Relaxed structures: MgCN2

In MgCN2, one C atom in 8 was replaced by B or Si. All runs used one cell of 32 atoms, in which the atoms and the lattice relaxed.

MgCN2 (I-42d), relaxed in r2SCAN+rVV10:
{"group": "I-42d", "cell": {"a": 8.765, "c": 5.625}, "sites": [["C", "8d", 0.0632, 0.75, 0.625], ["Mg", "8d", 0.0496, 0.25, 0.125], ["N", "16e", 0.0658, 0.6941, 0.4258]]}

B substituting for C in MgCN2 (I-42d), 1 in 8, spin-polarized, relaxed in HSE06:
32
Lattice="-4.4467 -4.5396 -2.7502 4.4822 -4.5352 -2.8133 4.4027 -4.5327 8.3097" pbc="T T T"
N 0.617 -6.345 -3.207
C 0.606 -6.817 -2.084
N -2.72 -5.176 -1.814
N 2.738 -3.917 -1.825
N 0.646 -7.282 -0.959
N -0.65 -1.781 -0.948
Mg 2.244 -8.592 -0.706
C -2.244 -5.123 -0.692
C 2.235 -3.937 -0.715
N 3.883 -7.323 -0.443
N -1.762 -5.124 0.427
N 1.731 -3.918 0.395
Mg -0.498 -6.761 0.659
C 3.898 -6.834 0.673
Mg 0.467 -2.287 0.694
N 1.735 -9.658 0.964
N 3.862 -6.347 1.79
Mg 2.253 -5.052 2.024
C 2.224 -9.658 2.08
N 0.613 -6.315 2.333
N 2.706 -9.713 3.198
N 6.182 -8.408 3.258
Mg 3.961 -11.367 3.425
C 0.569 -6.807 3.448
Mg 4.93 -6.767 3.494
N 2.697 -3.875 3.625
N 0.569 -7.304 4.562
Mg 2.189 -8.604 4.843
Mg 6.611 -9.576 4.859
B 2.197 -3.927 4.851
N 3.772 -7.266 5.117
C 3.785 -6.79 6.24

B substituting for C in MgCN2 (I-42d), 1 in 8, spin-polarized, relaxed in PBEsol:
32
Lattice="-4.3688 -4.47 -2.7932 4.3986 -4.4501 -2.8745 4.2991 -4.4407 8.4457" pbc="T T T"
N 0.571 -6.233 -3.262
C 0.567 -6.692 -2.123
N 2.684 -3.87 -1.862
N -2.667 -5.055 -1.84
N 0.617 -7.143 -0.981
N -0.611 -1.751 -0.968
Mg 2.206 -8.456 -0.729
C -2.203 -5.007 -0.702
C 2.196 -3.891 -0.735
N 3.855 -7.2 -0.461
N -1.735 -5.016 0.434
N 1.707 -3.869 0.393
Mg -0.505 -6.684 0.668
C 3.854 -6.718 0.671
Mg 0.457 -2.238 0.706
N 1.688 -9.452 0.972
N 3.798 -6.241 1.8
C 2.154 -9.448 2.109
Mg 2.187 -4.951 2.062
N 0.554 -6.222 2.37
N 2.615 -9.504 3.247
N 6.04 -8.272 3.285
Mg 3.869 -11.152 3.475
C 0.498 -6.691 3.504
Mg 4.815 -6.637 3.538
N 2.628 -3.847 3.689
N 0.492 -7.169 4.637
Mg 6.46 -9.371 4.916
Mg 2.125 -8.448 4.923
B 2.132 -3.889 4.925
N 3.7 -7.108 5.197
C 3.718 -6.65 6.338

B substituting for C in MgCN2 (I-42d), 1 in 8, spin-polarized, relaxed in r2SCAN:
32
Lattice="-4.3667 -4.4664 -2.785 4.4004 -4.4553 -2.8581 4.311 -4.4503 8.42" pbc="T T T"
N 0.567 -6.247 -3.25
C 0.559 -6.697 -2.114
N 2.676 -3.884 -1.852
N -2.66 -5.052 -1.834
N 0.606 -7.139 -0.975
N -0.606 -1.761 -0.965
Mg 2.204 -8.438 -0.719
C -2.204 -4.999 -0.699
C 2.194 -3.903 -0.728
N 3.854 -7.191 -0.451
N -1.743 -5.003 0.433
N 1.712 -3.88 0.395
Mg -0.509 -6.66 0.668
C 3.862 -6.718 0.677
Mg 0.469 -2.244 0.704
N 1.704 -9.454 0.975
N 3.817 -6.249 1.805
C 2.171 -9.454 2.105
Mg 2.202 -4.969 2.053
N 0.561 -6.223 2.365
N 2.632 -9.513 3.236
N 6.071 -8.29 3.287
Mg 3.869 -11.172 3.466
C 0.51 -6.694 3.493
Mg 4.841 -6.647 3.534
N 2.626 -3.844 3.678
N 0.507 -7.172 4.62
Mg 6.475 -9.41 4.913
Mg 2.139 -8.448 4.906
B 2.148 -3.897 4.914
N 3.723 -7.122 5.185
C 3.739 -6.667 6.321

B substituting for C in MgCN2 (I-42d), 1 in 8, spin-polarized, relaxed in r2SCAN+rVV10:
32
Lattice="-4.2943 -4.4007 -2.8121 4.3216 -4.3834 -2.8868 4.2323 -4.3782 8.5022" pbc="T T T"
N 0.515 -6.155 -3.274
C 0.512 -6.593 -2.133
N 2.621 -3.85 -1.867
N -2.616 -4.941 -1.844
N 0.565 -7.023 -0.99
N -0.569 -1.739 -0.98
Mg 2.165 -8.309 -0.726
C -2.171 -4.889 -0.706
C 2.156 -3.869 -0.736
N 3.819 -7.077 -0.448
N -1.72 -4.895 0.43
N 1.69 -3.84 0.394
Mg -0.511 -6.563 0.675
C 3.825 -6.614 0.684
Mg 0.46 -2.205 0.712
N 1.672 -9.276 0.99
N 3.776 -6.156 1.816
C 2.127 -9.275 2.125
Mg 2.158 -4.892 2.07
N 0.517 -6.133 2.392
N 2.577 -9.336 3.26
N 5.963 -8.188 3.311
Mg 3.797 -11.001 3.498
C 0.466 -6.59 3.524
Mg 4.753 -6.538 3.568
N 2.566 -3.813 3.72
N 0.465 -7.055 4.657
Mg 6.349 -9.262 4.963
Mg 2.099 -8.319 4.954
B 2.104 -3.871 4.961
N 3.682 -7.003 5.243
C 3.698 -6.561 6.384
